Relaxed structures: Pmn21 Cu2MgSiS4(010) on I-42d CuPN2(110)

1 cell of Cu2MgSiS4(010) on 2 of CuPN2(110), with [001] along [1-10]; the film is strained by +2.3% and +2.1% in the plane and −1.9% along its normal. The learned potential PET-MAD placed the film on the substrate, for up to three pairs of terminations. DFT then relaxed up to 6 Å on each side of the interface, with the rest of the substrate held and the rest of the film rigid, and the same atoms of each slab alone.

The interface (36 Cu, 6 Mg, 48 N, 24 P, 24 S and 6 Si atoms), relaxed in r2SCAN+rVV10:
144
Lattice="3.9928 4.8645 0 -5.9265 4.8645 0 0 0 50.4" pbc="T T F"
N -3.778 3.248 6.993
N 1.181 3.248 6.993
Cu -0.231 2.076 7.285
Cu -1.198 6.941 7.285
P -3.369 4.457 7.849
P 1.591 4.457 7.849
N -1.915 5.206 7.76
N 3.045 5.206 7.76
Cu -2.926 2.503 8.796
Cu 2.034 2.503 8.796
N -4.38 5.368 8.79
N 0.58 5.368 8.79
P -0.975 4.859 9.064
P 3.985 4.859 9.064
N -1.06 3.24 9.33
N -2.027 8.104 9.33
N -0.592 0.812 10.385
N -1.558 5.677 10.385
P -0.482 2.437 10.626
Cu -3.45 4.848 10.608
Cu 1.509 4.848 10.608
P -1.449 7.302 10.626
N 1.1 2.829 10.858
N 0.134 7.694 10.858
N -1.385 2.841 11.946
N -2.352 7.706 11.946
Cu 0 0 12.179
P -2.963 2.432 12.179
P 1.996 2.432 12.179
Cu -0.967 4.864 12.179
N -4.018 5.679 12.445
N 0.941 5.678 12.445
N -3.535 3.246 13.486
N 1.425 3.246 13.486
Cu -0.483 2.432 13.752
P -3.447 4.865 13.752
P 1.513 4.864 13.752
Cu -1.45 7.297 13.752
N -1.877 5.267 14.019
N 3.083 5.267 14.019
N -4.356 5.267 15.059
N 0.603 5.267 15.059
P 0 0 15.326
Cu -2.963 2.432 15.326
Cu 1.996 2.432 15.326
P -0.967 4.864 15.326
N -1.055 3.246 15.592
N -2.022 8.111 15.592
N -0.572 0.814 16.633
N -1.539 5.679 16.633
P -0.483 2.432 16.899
Cu -3.447 4.865 16.899
Cu 1.513 4.864 16.899
P -1.45 7.297 16.899
N 1.087 2.834 17.165
N 0.12 7.699 17.165
N -1.393 2.834 18.206
N -2.36 7.699 18.206
Cu 0 0 18.472
P -2.963 2.432 18.472
P 1.996 2.432 18.472
Cu -0.967 4.864 18.472
N -4.018 5.679 18.739
N 0.941 5.678 18.739
N -3.535 3.246 19.779
N 1.425 3.246 19.779
Cu -0.479 2.438 20.05
P -3.438 4.869 20.044
Cu -1.453 7.305 20.04
P 1.515 4.869 20.056
N -1.861 5.265 20.285
N 3.091 5.272 20.301
N -4.348 5.278 21.353
N 0.617 5.273 21.369
Cu 1.981 2.441 21.625
P -0.955 4.864 21.614
P 3.991 4.862 21.622
Cu 1.013 7.3 21.646
N -1.079 3.237 21.869
N -1.998 8.099 21.854
N -0.591 0.795 22.93
N -1.566 5.658 22.895
Cu -3.322 4.7 23.134
P -0.495 2.422 23.197
P -1.49 7.259 23.202
N 1.067 2.884 23.404
Cu 1.551 4.879 23.484
N 0.109 7.641 23.504
N -1.414 2.771 24.529
N -2.378 7.734 24.461
N -3.908 5.568 24.7
P 1.044 7.048 24.743
P -3.935 7.197 24.743
Cu -5.634 4.71 24.836
Cu -0.506 4.324 25.268
N 0.898 5.581 25.279
Cu -2.731 5.246 26.216
S -3.32 3.194 26.829
Cu 1.324 2.519 26.873
S -0.091 0.449 26.962
Mg 1.536 5.739 27.411
S -2.537 6.754 27.832
S -0.025 3.967 27.919
Si -1.248 8.432 27.85
S -1.692 1.654 29.899
Si -0.331 3.331 29.93
S -0.766 8.766 29.885
Mg -3.215 5.833 30.003
S 1.525 2.899 30.95
Cu 3.118 4.591 30.855
Cu 0.263 6.91 30.875
S -1.106 5.053 30.978
S -0.186 0.208 33.026
S -3.412 2.864 33.025
Cu 1.141 2.092 33.093
Cu -1.797 4.52 33.097
S -2.635 6.552 33.868
Si -1.273 8.22 34.005
Mg 1.685 5.783 34.134
S 0.115 3.852 34.188
S -0.849 8.718 36.042
Mg -3.272 5.785 36.099
Si -0.305 3.356 36.225
S -1.667 1.688 36.362
Cu 3.162 4.519 37.13
Cu 0.177 6.958 37.135
S 1.547 2.865 37.205
S -1.149 5.074 37.204
S -0.173 0.21 39.283
S -3.406 2.86 39.284
Cu 1.141 2.107 39.361
Cu -1.809 4.524 39.363
S -2.637 6.55 40.098
Si -1.273 8.208 40.254
S 0.095 3.838 40.437
Mg 1.68 5.763 40.392
S -0.847 8.724 42.302
Mg -3.243 5.811 42.367
Si -0.298 3.358 42.511
S -1.678 1.668 42.678
Cu 2.959 4.385 42.861
Cu 0.086 6.745 42.859
S 1.516 2.822 43.496
S -1.177 5.032 43.499

The strained slab of Pmn21 Cu2MgSiS4(010) alone (12 Cu, 6 Mg, 24 S and 6 Si atoms), relaxed in r2SCAN+rVV10:
48
Lattice="3.9928 4.8645 0 -5.9265 4.8645 0 0 0 30.24" pbc="T T F"
S 3.761 5.007 6.732
S 0.531 7.659 6.732
Cu 1.039 1.865 7.343
Cu -2.022 4.378 7.343
S -2.671 6.508 7.561
Si -1.278 8.204 7.725
S 0.095 3.836 7.916
Mg 1.695 5.784 7.858
Mg -3.308 5.73 9.84
S -0.9 8.664 9.797
Si -0.326 3.321 9.972
S -1.69 1.66 10.116
S 1.526 2.83 10.944
Cu 3.117 4.499 10.875
S -1.167 5.043 10.944
Cu 0.159 6.929 10.877
S -0.205 0.18 13.03
S -3.431 2.836 13.03
Cu 1.122 2.064 13.098
Cu -1.815 4.492 13.102
S -2.654 6.524 13.873
Si -1.292 8.192 14.01
Mg 1.666 5.755 14.139
S 0.097 3.824 14.192
S -0.868 8.69 16.047
Mg -3.291 5.756 16.104
Si -0.323 3.327 16.23
S -1.685 1.659 16.367
Cu 3.144 4.491 17.135
Cu 0.159 6.929 17.14
S 1.529 2.837 17.21
S -1.167 5.045 17.209
S -0.191 0.181 19.288
S -3.424 2.832 19.288
Cu 1.123 2.079 19.366
Cu -1.828 4.496 19.367
S -2.655 6.522 20.103
Si -1.291 8.179 20.258
S 0.077 3.81 20.442
Mg 1.662 5.734 20.396
S -0.865 8.695 22.307
Mg -3.262 5.782 22.372
Si -0.316 3.33 22.516
S -1.697 1.639 22.683
Cu 2.94 4.356 22.865
Cu 0.067 6.717 22.864
S 1.498 2.793 23.501
S -1.196 5.003 23.504
